Relaxed surfaces of GeCr2O6 (P42/mnm)

Miller indices refer to the conventional cell with roughly a = 4.4 Å, c = 8.7 Å. A slab's termination, or an adsorbate's site, needn't be the most stable one. Unless it was free, the lattice is the bulk crystal's, which may come from another functional.

A (110) slab (12 Cr, 6 Ge and 36 O atoms, net moment 24 μB), relaxed in RPBE:
54
Lattice="6.3525 0 0 0 8.8546 0 0 0 23.118" pbc="T T F"
O 0 0 7.2
O 0 2.897 7.16
O 0 5.957 7.16
O 1.984 1.447 8.185
O 4.369 1.447 8.185
Cr 0 1.49 8.198
O 1.965 4.427 8.214
O 4.387 4.427 8.214
Cr 0 7.364 8.198
O 1.984 7.407 8.185
O 4.369 7.407 8.185
Ge 0 4.427 8.372
Ge 3.176 0 8.498
Cr 3.176 2.948 8.489
Cr 3.176 5.907 8.489
O 0 0 9.605
O 0 2.941 9.605
O 0 5.913 9.605
O 3.176 0 10.317
O 3.176 2.964 10.306
O 3.176 5.89 10.306
Ge 0 0 11.559
O 1.25 1.474 11.559
Cr 3.176 1.474 11.559
O 5.102 1.474 11.559
Cr 0 2.933 11.559
O 1.267 4.427 11.559
Ge 3.176 4.427 11.559
O 5.085 4.427 11.559
Cr 0 5.922 11.559
O 1.25 7.38 11.559
Cr 3.176 7.381 11.559
O 5.102 7.38 11.559
O 3.176 0 12.801
O 3.176 2.964 12.812
O 3.176 5.89 12.812
O 0 0 13.513
O 0 2.941 13.513
O 0 5.913 13.513
Ge 3.176 0 14.62
Cr 3.176 2.948 14.629
Cr 3.176 5.907 14.629
Ge 0 4.427 14.746
O 1.984 1.447 14.933
O 4.369 1.447 14.933
Cr 0 1.49 14.92
O 1.965 4.427 14.904
O 4.387 4.427 14.904
Cr 0 7.364 14.92
O 1.984 7.407 14.933
O 4.369 7.407 14.933
O 0 0 15.918
O 0 2.897 15.958
O 0 5.957 15.958

A (110) slab with O added as an adsorbate (12 Cr, 6 Ge and 37 O atoms, net moment 22 μB), relaxed in RPBE with the first 33 atoms held:
55
Lattice="6.3525 0 0 0 8.8546 0 0 0 23.118" pbc="T T F"
O 0 0 5.95
O 0 2.897 5.91
O 0 5.957 5.91
O 1.984 1.447 6.935
O 4.369 1.447 6.935
Cr 0 1.49 6.948
Cr 0 7.364 6.948
O 1.984 7.407 6.935
O 4.369 7.407 6.935
O 1.965 4.427 6.964
O 4.387 4.427 6.964
Ge 0 4.427 7.122
Ge 3.176 0 7.248
Cr 3.176 2.948 7.239
Cr 3.176 5.907 7.239
O 0 0 8.355
O 0 2.941 8.355
O 0 5.913 8.355
O 3.176 0 9.067
O 3.176 2.964 9.056
O 3.176 5.89 9.056
Ge 0 0 10.309
O 1.25 1.474 10.309
Cr 3.176 1.474 10.309
O 5.102 1.474 10.309
Cr 0 2.933 10.309
O 1.267 4.427 10.309
Ge 3.176 4.427 10.309
O 5.085 4.427 10.309
Cr 0 5.922 10.309
O 1.25 7.38 10.309
Cr 3.176 7.381 10.309
O 5.102 7.38 10.309
O 3.176 2.912 11.465
O 3.175 8.853 11.548
O 3.176 5.901 11.563
O 6.351 2.953 12.235
O 6.352 0.008 12.319
O 6.351 5.901 12.261
Ge 3.174 0.045 13.359
Cr 3.175 5.919 13.359
Ge 6.351 4.444 13.468
Cr 6.351 1.553 13.555
O 1.982 1.481 13.7
O 4.366 1.481 13.699
O 1.973 4.451 13.656
O 4.375 4.451 13.656
O 1.985 7.443 13.7
O 4.363 7.443 13.701
Cr 6.351 7.474 13.8
Cr 3.174 2.981 14.085
O 6.35 2.952 14.667
O 6.349 6.015 14.685
O 6.35 8.813 14.789
O 3.176 3.005 15.645

A (110) slab (12 Cr, 6 Ge and 36 O atoms, net moment 24 μB), relaxed in RPBE with the first 33 atoms held:
54
Lattice="6.3525 0 0 0 8.8546 0 0 0 23.118" pbc="T T F"
O 0 0 5.95
O 0 2.897 5.91
O 0 5.957 5.91
O 1.984 1.447 6.935
O 4.369 1.447 6.935
Cr 0 1.49 6.948
Cr 0 7.364 6.948
O 1.984 7.407 6.935
O 4.369 7.407 6.935
O 1.965 4.427 6.964
O 4.387 4.427 6.964
Ge 0 4.427 7.122
Ge 3.176 0 7.248
Cr 3.176 2.948 7.239
Cr 3.176 5.907 7.239
O 0 0 8.355
O 0 2.941 8.355
O 0 5.913 8.355
O 3.176 0 9.067
O 3.176 2.964 9.056
O 3.176 5.89 9.056
Ge 0 0 10.309
O 1.25 1.474 10.309
Cr 3.176 1.474 10.309
O 5.102 1.474 10.309
Cr 0 2.933 10.309
O 1.267 4.427 10.309
Ge 3.176 4.427 10.309
O 5.085 4.427 10.309
Cr 0 5.922 10.309
O 1.25 7.38 10.309
Cr 3.176 7.381 10.309
O 5.102 7.38 10.309
O 3.176 0.002 11.553
O 3.176 2.972 11.561
O 3.177 5.901 11.564
O 0.001 2.966 12.245
O 6.351 5.915 12.241
O -0.001 8.828 12.309
Ge 3.176 0.036 13.373
Cr 3.175 2.985 13.384
Cr 3.177 5.945 13.377
Ge 0 4.464 13.463
Cr 0 1.564 13.594
O 1.966 4.476 13.643
O 4.386 4.476 13.643
O 1.976 1.477 13.669
O 4.376 1.478 13.667
O 1.985 7.454 13.717
O 4.365 7.454 13.718
Cr 6.352 7.498 13.779
O -0.001 2.976 14.682
O 0 6.037 14.667
O -0.001 8.843 14.787

A (110) slab with OH added as an adsorbate (12 Cr, 6 Ge, 1 H and 37 O atoms, net moment 23 μB), relaxed in RPBE with the first 33 atoms held:
56
Lattice="6.3525 0 0 0 8.8546 0 0 0 23.118" pbc="T T F"
O 0 0 5.95
O 0 2.897 5.91
O 0 5.957 5.91
O 1.984 1.447 6.935
O 4.369 1.447 6.935
Cr 0 1.49 6.948
Cr 0 7.364 6.948
O 1.984 7.407 6.935
O 4.369 7.407 6.935
O 1.965 4.427 6.964
O 4.387 4.427 6.964
Ge 0 4.427 7.122
Ge 3.176 0 7.248
Cr 3.176 2.948 7.239
Cr 3.176 5.907 7.239
O 0 0 8.355
O 0 2.941 8.355
O 0 5.913 8.355
O 3.176 0 9.067
O 3.176 2.964 9.056
O 3.176 5.89 9.056
Ge 0 0 10.309
O 1.25 1.474 10.309
Cr 3.176 1.474 10.309
O 5.102 1.474 10.309
Cr 0 2.933 10.309
O 1.267 4.427 10.309
Ge 3.176 4.427 10.309
O 5.085 4.427 10.309
Cr 0 5.922 10.309
O 1.25 7.38 10.309
Cr 3.176 7.381 10.309
O 5.102 7.38 10.309
O 3.176 0 11.492
O 3.177 2.969 11.545
O 3.178 5.885 11.545
O 0 0.002 12.243
O 6.349 2.95 12.247
O 6.348 5.903 12.246
Cr 3.176 2.935 13.34
Cr 3.176 5.918 13.34
Ge 6.352 4.427 13.504
O 1.967 1.494 13.612
O 4.384 1.482 13.618
Cr 6.348 1.503 13.64
O 1.972 4.426 13.619
O 4.38 4.426 13.624
Cr 6.35 7.347 13.634
O 1.965 7.36 13.606
O 4.384 7.373 13.617
Ge 3.178 8.853 13.884
O 0.018 0.002 14.623
O 0.002 2.902 14.695
O 0.002 5.95 14.694
O 3.209 8.845 15.693
H 2.302 0.027 16.041
